Relaxed surfaces of CsMgAlF6 (Imma)

Miller indices refer to the conventional cell with roughly a = 6.9 Å, b = 7.2 Å, c = 10.0 Å. A slab's termination, or an adsorbate's site, needn't be the most stable one. Unless it was free, the lattice is the bulk crystal's, which may come from another functional.

A (101) slab (8 Al, 8 Cs, 48 F and 8 Mg atoms), relaxed in r2SCAN with the first 28 atoms held:
72
Lattice="7.1079 0 0 -0.1701 12.4079 0 0 0 27.9009" pbc="T T F"
Mg 3.478 2.04 12.207
Mg 1.658 5.142 12.207
Al 5.212 5.142 12.207
Mg 6.947 8.244 12.207
Al 1.573 11.346 12.207
Mg 5.127 11.346 12.207
F 2.03 3.276 12.644
F 4.832 3.444 12.633
F 3.544 5.639 12.633
F 5.499 9.48 12.644
F 1.193 9.648 12.633
F -0.095 11.843 12.633
F 5.708 5.433 13.95
F 2.069 11.637 13.95
F 3.534 1.463 14.118
F 1.182 5.472 14.118
F -0.105 7.667 14.118
F 4.651 11.676 14.118
Cs 7.011 2.028 14.37
Cs 3.372 8.232 14.37
Al 6.951 6.162 15.088
Al 3.312 12.366 15.088
Cs 3.422 4.092 15.806
Cs 6.891 10.296 15.806
F 2.143 0.647 16.058
F 6.899 4.656 16.058
F 5.612 6.851 16.058
F 3.26 10.86 16.058
F 2.85 4.718 8.001
F 5.632 9.587 8.242
F 0.022 11.799 8.338
F 4.951 3.372 8.541
F 1.223 9.482 8.463
Cs 3.307 11.847 8.489
Cs 0.221 6.444 8.699
Al 6.925 10.287 9.222
Al 3.583 4.029 9.377
Cs 7.052 1.815 10.037
F 3.266 2.509 10.197
Cs 3.564 8.356 10.209
F 2.216 4.761 10.335
F 6.82 8.83 10.348
F 5.629 11.085 10.301
F 4.693 4.964 10.428
F 1.096 11.04 10.489
F 1.278 6.992 11.716
F 2.13 0.642 11.822
F 4.933 0.831 11.812
F 6.867 4.633 11.756
F 5.602 6.836 11.806
F 3.255 10.86 11.798
F 4.762 0.746 16.197
F 1.094 6.826 16.192
F 1.947 8.911 17.185
F 3.3 6.696 17.378
F 6.837 0.486 17.846
F 1.174 2.766 17.817
F 4.677 9.024 17.805
Al 5.122 0.929 17.924
F 5.636 2.62 17.922
Mg 5.16 7.161 17.936
Mg 1.679 0.91 17.952
Mg 6.995 4.22 17.97
Al 1.647 7.258 17.973
Mg 3.194 10.208 17.955
F -0.075 7.7 18.279
F 3.521 1.456 18.417
F 1.258 5.53 18.388
F 1.86 11.511 18.425
F 4.57 11.711 18.422
F 5.548 5.346 18.454
F 2.358 7.884 19.41

A (110) slab (12 Al, 12 Cs, 72 F and 12 Mg atoms), relaxed in r2SCAN:
108
Lattice="10.0459 0 0 0 10.0583 0 0 0 31.4636" pbc="T T F"
Cs 3.873 8.6 8.097
F 8.485 0.659 8.224
F 6.805 8.595 8.33
F 1.048 8.829 8.299
F 3.976 5.699 8.576
F 5.968 1.012 8.774
F 1.486 6.1 8.761
Al 7.409 9.922 9.286
F 3.496 3.461 9.433
Al 2.674 5.086 9.527
Mg 0.231 7.623 9.456
Mg 4.953 2.227 9.768
Cs 0.772 1.241 9.905
F 8.781 8.865 10.001
F 1.401 4.27 10.451
F 9.425 6.251 10.526
F 7.881 1.239 10.599
Cs 6.479 6.369 10.627
F 6.332 9.369 10.66
F 4.016 1.016 10.808
F 6.167 3.196 10.832
F 1.497 8.043 10.856
F 3.202 5.962 10.965
F 8.666 3.607 11.233
F 3.902 8.357 11.417
Mg 10.037 4.914 11.84
Al 7.504 2.432 11.895
Mg 5.03 9.864 12.039
Al 2.583 7.366 12.082
F 6.239 1.325 12.543
F 1.263 6.279 12.611
F 8.744 1.741 12.985
F 0.756 3.649 13.109
F 6.981 3.617 13.203
F 8.688 5.553 13.218
F 2.051 8.663 13.234
Cs 8.871 8.733 13.156
F 3.658 6.676 13.311
F 5.832 8.645 13.325
Cs 3.714 3.569 13.384
F 3.837 0.481 13.461
F 1.393 1.01 13.802
F 6.265 5.967 13.831
Mg 0.045 2.359 14.375
Al 7.535 4.863 14.426
Al 2.549 9.895 14.503
Mg 5.028 7.346 14.562
F 8.805 3.752 15.034
F 3.719 8.719 15.202
F 1.278 9.221 15.549
F 9.316 1.071 15.605
F 6.382 4.173 15.643
Cs 6.3 1.018 15.697
F 8.083 6.111 15.656
F 3.06 1.034 15.808
F 1.359 2.972 15.821
Cs 1.278 6.127 15.766
F 4.293 6.073 15.859
F 6.301 7.982 15.914
F 8.742 8.484 16.262
F 3.782 3.392 16.43
Mg 0.005 9.857 16.901
Al 2.512 2.282 17.038
Al 7.572 7.308 16.96
Mg 5.068 4.786 17.088
F 1.243 1.178 17.632
F 6.416 6.135 17.661
F 8.86 6.664 18.003
Cs 8.737 3.576 18.08
F 0.809 8.558 18.139
F 8.681 0.469 18.153
F 3.666 1.592 18.246
F 7.074 8.54 18.23
F 1.959 3.528 18.261
Cs 3.848 8.471 18.308
F 5.779 3.496 18.354
F 3.721 5.403 18.478
F 6.286 0.865 18.853
F 1.216 5.82 18.921
Mg 0.007 7.339 19.424
Al 7.606 9.837 19.381
Mg 5.014 2.23 19.624
Al 2.481 4.713 19.569
F 8.925 8.846 20.046
F 3.644 3.537 20.23
F 8.225 1.183 20.498
F 1.144 3.949 20.631
F 6.52 9.16 20.608
F 9.039 6.128 20.655
Cs 1.456 0.776 20.837
F 1.309 7.834 20.803
F 4.402 0.894 20.937
F 2.858 5.906 20.864
F 6.424 2.875 21.012
F 3.758 8.338 21.463
Cs 5.795 5.904 21.559
Mg 9.976 4.918 21.695
Al 7.697 2.059 21.937
F 8.519 3.684 22.031
Mg 5.254 9.58 22.007
Al 2.386 7.281 22.178
F 6.509 1.045 22.703
F 0.945 6.132 22.689
F 8.999 1.446 22.888
F 1.783 8.608 23.134
F 3.462 6.486 23.239
F 6.07 8.374 23.165
Cs 8.896 8.603 23.367

A (101) slab (4 Al, 4 Cs, 24 F and 4 Mg atoms), relaxed in r2SCAN with the first 14 atoms held:
36
Lattice="7.1079 0 0 -3.4689 6.2039 0 0 0 26.5939" pbc="T T F"
F 5.516 1.543 11.782
F -0.304 3.738 11.782
F 4.003 3.906 11.771
Al 0.076 2.04 12.207
Mg 3.63 2.04 12.207
Mg -1.658 5.142 12.207
F 3.258 0.174 12.644
F 0.457 0.342 12.633
F 1.744 2.537 12.633
F -0.42 2.331 13.95
F 4.106 2.37 14.118
F -1.714 4.565 14.118
Cs 1.916 5.13 14.37
Al -1.663 3.06 15.088
F 3.129 0.249 8.247
F 0.447 0.318 8.419
F 1.76 2.557 8.419
Cs -1.596 3.02 8.558
Al 1.87 0.988 9.213
Cs 1.872 5.156 9.696
F 3.162 1.704 10.358
F -1.594 5.715 10.358
F 0.582 1.743 10.533
Cs 1.878 0.983 15.398
F 5.453 1.584 16.14
F -0.371 3.774 16.14
F 4.139 3.826 16.23
F 2.035 3.635 17.898
Al 3.751 4.054 17.924
F 3.279 5.755 17.898
Mg 5.436 1.053 18.011
Mg 0.085 4.047 18.011
F 0.616 5.892 18.055
F 4.084 2.428 18.494
F -1.776 4.557 18.494
F -0.306 2.264 18.576

A (011) slab (4 Al, 4 Cs, 24 F and 4 Mg atoms), relaxed in r2SCAN with the first 15 atoms held:
36
Lattice="7.0312 0 0 3.5156 6.1776 0 0 0 28.0762" pbc="T T F"
F 1.425 0.529 11.969
F 5.606 0.529 11.969
F 3.516 4.547 11.988
Mg 7.031 1.888 12.295
Al 5.273 4.976 12.295
Al 8.789 4.976 12.295
F 5.606 3.247 12.622
F 8.457 3.247 12.622
F 7.031 5.406 12.603
F 4.941 5.225 14.038
F 9.121 5.225 14.038
F 7.031 1.459 14.2
Cs 3.516 1.859 14.486
Mg 3.516 5.972 15.219
Cs 7.031 3.907 15.952
F 5.653 2.906 8.345
F 7.36 5.416 8.294
Cs 6.604 0.069 8.511
Mg 6.843 3.965 9.376
Cs 3.469 1.863 10.096
F 7.224 2.318 10.378
F 5.552 4.765 10.549
F 8.442 4.696 10.558
F 3.571 4.29 16.217
F 1.471 0.613 16.316
F 5.66 0.522 16.447
F 3.513 0.291 17.791
F 4.96 2.515 17.759
Al 1.789 0.729 18.023
Mg 3.606 3.886 18.099
Al 5.322 0.769 18.239
F 2.281 2.396 18.247
F 7.152 1.207 18.437
F 9.249 5.194 18.45
F 4.976 5.275 18.555
F 4.869 1.073 19.831

A (211) slab (8 Al, 8 Cs, 48 F and 8 Mg atoms), relaxed in r2SCAN with the first 29 atoms held:
72
Lattice="7.1079 0 0 -3.4601 11.8608 0 0 0 28.267" pbc="T T F"
F -0.211 2.565 12.343
F 2.047 4.181 12.255
F 4.096 2.718 12.415
Cs -1.594 8.181 12.49
F 5.394 0.265 12.751
Mg 0.161 4.409 12.868
Al 3.715 4.409 12.868
Al 1.985 10.339 12.868
F 2.037 8.552 12.985
Cs 1.916 0.636 13.246
F 3.335 6.1 13.321
F 0.534 6.252 13.393
F 5.383 4.636 13.481
F 3.324 10.471 14.051
F 0.742 10.424 14.216
Mg 1.981 7.12 14.375
F 3.219 3.816 14.533
F 0.637 3.77 14.698
F -1.422 9.604 15.268
F 3.428 7.989 15.356
F 0.627 8.141 15.428
Cs 5.506 1.743 15.503
F 1.925 5.688 15.764
Al 1.976 3.901 15.881
Al 0.246 9.832 15.881
Mg 3.8 9.832 15.881
F 2.028 2.114 15.998
Cs -1.553 6.06 16.259
F -0.134 11.523 16.334
F -2.522 11.444 8.379
F -0.354 5.043 8.61
F 4.06 5.013 8.763
F 0.042 9.28 8.827
Mg -1.679 8.679 9.056
F 3.636 9.165 9.123
F 2.01 11.062 9.173
Cs 1.718 2.864 9.262
Al 3.662 10.926 9.746
Al 5.471 4.957 9.785
F -1.678 6.966 9.787
Mg 0.258 10.894 9.918
F 5.506 3.156 9.965
Cs 1.897 6.79 10.127
F -1.685 10.342 10.375
F -0.064 0.662 10.515
F 3.815 0.841 10.475
F -0.382 5.133 11.097
F 4.235 5.053 11.228
Mg 5.448 1.736 11.326
F 3.152 10.234 11.421
F 0.632 10.173 11.673
F 1.928 10.091 16.479
F -2.903 11.632 16.563
F 3.34 3.983 17.012
F 0.691 3.94 17.214
Mg 2.055 0.735 17.443
F 4.421 9.011 17.647
F -0.254 9.285 17.555
F 3.589 1.663 18.295
F 0.682 1.749 18.502
Mg 3.851 3.529 18.84
Al 0.422 3.472 18.912
Al -1.583 9.502 18.933
F -1.317 11.216 18.859
F 5.807 3.034 19.044
F 4.164 5.331 19.114
Cs 2.091 7.241 19.083
Cs 2.084 11.464 19.212
F 0.137 5.06 19.439
F 2.031 3.457 19.634
F -0.442 8.754 19.934
F 4.182 9.537 20.025
